Relaxed surfaces of Pt2In3 (P-3m1)

Miller indices refer to the conventional cell with roughly a = 4.5 Å, c = 5.5 Å. A slab's termination, or an adsorbate's site, needn't be the most stable one. Unless it was free, the lattice is the bulk crystal's, which may come from another functional.

A (01-11) slab (9 In and 6 Pt atoms), relaxed in r2SCAN:
15
Lattice="4.5679 0 0 -2.2839 6.8286 0 0 0 22.8392" pbc="T T F"
In 2.284 3.914 7.407
Pt 0 5.413 7.84
In 0 0.151 7.942
Pt 2.284 1.516 8.753
In 0 3.08 9.234
In 0 6.054 10.448
Pt 0 0.786 10.874
In 2.284 2.292 11.42
Pt 0 3.797 11.966
In 2.284 5.358 12.391
In 0 1.504 13.605
Pt 2.284 3.068 14.087
In 0 4.432 14.897
Pt 2.284 5.999 15
In 2.284 0.67 15.432

A (01-11) slab with H added as an adsorbate (1 H, 18 In and 12 Pt atoms), relaxed in r2SCAN with the first 18 atoms held:
31
Lattice="2.2839 6.8286 0 -9.1358 0 0 0 0 22.8392" pbc="T T F"
In -6.852 3.914 6.157
In -2.284 3.914 6.157
Pt -4.568 5.413 6.59
Pt 0 5.413 6.59
In -4.568 0.151 6.692
In 0 0.151 6.692
Pt -6.852 1.516 7.503
Pt -2.284 1.516 7.503
In -4.568 3.08 7.984
In 0 3.08 7.984
In -4.568 6.054 9.198
In 0 6.054 9.198
Pt -4.568 0.786 9.624
Pt 0 0.786 9.624
In -6.852 2.292 10.17
In -2.284 2.292 10.17
Pt -4.568 3.797 10.716
Pt 0 3.797 10.716
In -2.281 5.346 11.125
In -6.852 5.4 11.245
In -4.535 1.49 12.356
In 0.003 1.459 12.355
Pt -6.839 3.023 12.808
Pt -2.254 3.073 12.865
In -4.572 4.433 13.622
In 0.046 4.431 13.629
Pt -2.262 5.985 13.738
Pt -6.829 6.033 13.984
In -6.825 0.686 14.207
In -2.269 0.693 14.221
H -6.795 5.731 15.558

A (01-11) slab with H added as an adsorbate (1 H, 18 In and 12 Pt atoms), relaxed in r2SCAN with the first 18 atoms held:
31
Lattice="2.2839 6.8286 0 -9.1358 0 0 0 0 22.8392" pbc="T T F"
In -6.852 3.914 6.157
In -2.284 3.914 6.157
Pt -4.568 5.413 6.59
Pt 0 5.413 6.59
In -4.568 0.151 6.692
In 0 0.151 6.692
Pt -6.852 1.516 7.503
Pt -2.284 1.516 7.503
In -4.568 3.08 7.984
In 0 3.08 7.984
In -4.568 6.054 9.198
In 0 6.054 9.198
Pt -4.568 0.786 9.624
Pt 0 0.786 9.624
In -6.852 2.292 10.17
In -2.284 2.292 10.17
Pt -4.568 3.797 10.716
Pt 0 3.797 10.716
In -2.284 5.34 11.131
In -6.848 5.361 11.14
In -4.537 1.446 12.366
In -0.023 1.502 12.36
Pt -6.83 2.983 12.84
Pt -2.301 3.038 12.987
In 0.106 4.458 13.528
In -4.657 4.457 13.555
Pt -2.269 5.889 13.797
Pt -6.841 6.047 13.767
In -6.816 0.646 14.223
In -2.301 0.621 14.254
H -2.267 4.147 14.358

A (01-11) slab with S added as an adsorbate (18 In, 12 Pt and 1 S atoms), relaxed in r2SCAN with the first 18 atoms held:
31
Lattice="2.2839 6.8286 0 -9.1358 0 0 0 0 22.8392" pbc="T T F"
In -6.852 3.914 6.157
In -2.284 3.914 6.157
Pt -4.568 5.413 6.59
Pt 0 5.413 6.59
In -4.568 0.151 6.692
In 0 0.151 6.692
Pt -6.852 1.516 7.503
Pt -2.284 1.516 7.503
In -4.568 3.08 7.984
In 0 3.08 7.984
In -4.568 6.054 9.198
In 0 6.054 9.198
Pt -4.568 0.786 9.624
Pt 0 0.786 9.624
In -6.852 2.292 10.17
In -2.284 2.292 10.17
Pt -4.568 3.797 10.716
Pt 0 3.797 10.716
In -2.295 5.343 11.129
In -6.833 5.392 11.145
In -4.655 1.479 12.341
In -0.001 1.521 12.381
Pt -2.323 3.043 12.84
Pt -6.958 3.185 12.798
In -0.086 4.516 13.591
Pt -2.342 6.006 13.747
Pt -6.871 6.061 13.749
In -4.564 4.355 13.754
In -2.34 0.7 14.229
In -6.864 0.563 14.473
S -6.467 2.929 15.18

A (01-11) slab with S added as an adsorbate (18 In, 12 Pt and 1 S atoms), relaxed in r2SCAN with the first 18 atoms held:
31
Lattice="2.2839 6.8286 0 -9.1358 0 0 0 0 22.8392" pbc="T T F"
In -6.852 3.914 6.157
In -2.284 3.914 6.157
Pt -4.568 5.413 6.59
Pt 0 5.413 6.59
In -4.568 0.151 6.692
In 0 0.151 6.692
Pt -6.852 1.516 7.503
Pt -2.284 1.516 7.503
In -4.568 3.08 7.984
In 0 3.08 7.984
In -4.568 6.054 9.198
In 0 6.054 9.198
Pt -4.568 0.786 9.624
Pt 0 0.786 9.624
In -6.852 2.292 10.17
In -2.284 2.292 10.17
Pt -4.568 3.797 10.716
Pt 0 3.797 10.716
In -6.799 5.363 11.207
In -2.346 5.405 11.211
In -0.033 1.435 12.357
In -4.559 1.607 12.36
Pt -2.239 3.044 12.799
Pt -6.954 3.006 12.876
In -0.067 4.576 13.432
Pt -2.206 6.184 13.821
Pt -6.908 6.013 13.859
In -6.864 0.55 14.16
In -2.25 0.761 14.322
In -3.903 4.267 14.476
S -6.303 3.984 15.017

A (01-11) slab (18 In and 12 Pt atoms), relaxed in r2SCAN with the first 18 atoms held:
30
Lattice="2.2839 6.8286 0 -9.1358 0 0 0 0 22.8392" pbc="T T F"
In -6.852 3.914 6.157
In -2.284 3.914 6.157
Pt -4.568 5.413 6.59
Pt 0 5.413 6.59
In -4.568 0.151 6.692
In 0 0.151 6.692
Pt -6.852 1.516 7.503
Pt -2.284 1.516 7.503
In -4.568 3.08 7.984
In 0 3.08 7.984
In -4.568 6.054 9.198
In 0 6.054 9.198
Pt -4.568 0.786 9.624
Pt 0 0.786 9.624
In -6.852 2.292 10.17
In -2.284 2.292 10.17
Pt -4.568 3.797 10.716
Pt 0 3.797 10.716
In -6.851 5.354 11.146
In -2.283 5.354 11.146
In -4.555 1.496 12.36
In 0.011 1.497 12.361
Pt -6.837 3.057 12.852
Pt -2.27 3.057 12.852
In -4.554 4.421 13.646
In 0.013 4.42 13.65
Pt -6.838 5.99 13.756
Pt -2.271 5.99 13.756
In -6.839 0.667 14.204
In -2.271 0.668 14.208

A (01-11) slab (18 In and 12 Pt atoms), relaxed in HSE06+D4 with the first 18 atoms held:
30
Lattice="2.2839 6.8286 0 -9.1358 0 0 0 0 22.8392" pbc="T T F"
In -6.852 3.914 6.157
In -2.284 3.914 6.157
Pt -4.568 5.413 6.59
Pt 0 5.413 6.59
In -4.568 0.151 6.692
In 0 0.151 6.692
Pt -6.852 1.516 7.503
Pt -2.284 1.516 7.503
In -4.568 3.08 7.984
In 0 3.08 7.984
In -4.568 6.054 9.198
In 0 6.054 9.198
Pt -4.568 0.786 9.624
Pt 0 0.786 9.624
In -6.852 2.292 10.17
In -2.284 2.292 10.17
Pt -4.568 3.797 10.716
Pt 0 3.797 10.716
In -6.85 5.36 11.098
In -2.282 5.36 11.098
In -4.558 1.505 12.318
In 0.01 1.505 12.318
Pt -6.834 3.09 12.783
Pt -2.266 3.09 12.783
In -4.556 4.444 13.578
In 0.011 4.444 13.578
Pt -6.847 6.004 13.697
Pt -2.279 6.004 13.697
In -6.847 0.688 14.096
In -2.279 0.688 14.096

A (01-11) slab with H added as an adsorbate (1 H, 18 In and 12 Pt atoms), relaxed in HSE06+D4 with the first 18 atoms held:
31
Lattice="2.2839 6.8286 0 -9.1358 0 0 0 0 22.8392" pbc="T T F"
In -6.852 3.914 6.157
In -2.284 3.914 6.157
Pt -4.568 5.413 6.59
Pt 0 5.413 6.59
In -4.568 0.151 6.692
In 0 0.151 6.692
Pt -6.852 1.516 7.503
Pt -2.284 1.516 7.503
In -4.568 3.08 7.984
In 0 3.08 7.984
In -4.568 6.054 9.198
In 0 6.054 9.198
Pt -4.568 0.786 9.624
Pt 0 0.786 9.624
In -6.852 2.292 10.17
In -2.284 2.292 10.17
Pt -4.568 3.797 10.716
Pt 0 3.797 10.716
In -6.845 5.364 11.08
In -2.281 5.352 11.073
In -4.549 1.471 12.325
In -0.002 1.517 12.314
Pt -6.827 3.052 12.783
Pt -2.282 3.083 12.863
In -4.641 4.49 13.493
In 0.096 4.489 13.483
Pt -2.277 5.92 13.725
Pt -6.842 6.056 13.695
In -6.83 0.684 14.104
In -2.29 0.664 14.105
H -2.283 4.211 14.278

A (01-11) slab with S added as an adsorbate (18 In, 12 Pt and 1 S atoms), relaxed in HSE06+D4 with the first 18 atoms held:
31
Lattice="2.2839 6.8286 0 -9.1358 0 0 0 0 22.8392" pbc="T T F"
In -6.852 3.914 6.157
In -2.284 3.914 6.157
Pt -4.568 5.413 6.59
Pt 0 5.413 6.59
In -4.568 0.151 6.692
In 0 0.151 6.692
Pt -6.852 1.516 7.503
Pt -2.284 1.516 7.503
In -4.568 3.08 7.984
In 0 3.08 7.984
In -4.568 6.054 9.198
In 0 6.054 9.198
Pt -4.568 0.786 9.624
Pt 0 0.786 9.624
In -6.852 2.292 10.17
In -2.284 2.292 10.17
Pt -4.568 3.797 10.716
Pt 0 3.797 10.716
In -2.297 5.347 11.067
In -6.827 5.391 11.092
In -4.65 1.494 12.294
In 0.008 1.528 12.336
Pt -6.959 3.216 12.741
Pt -2.3 3.09 12.778
In -0.079 4.549 13.516
In -4.552 4.375 13.684
Pt -2.343 6.024 13.677
Pt -6.866 6.068 13.692
In -2.346 0.726 14.099
In -6.86 0.602 14.338
S -6.41 2.943 15.085
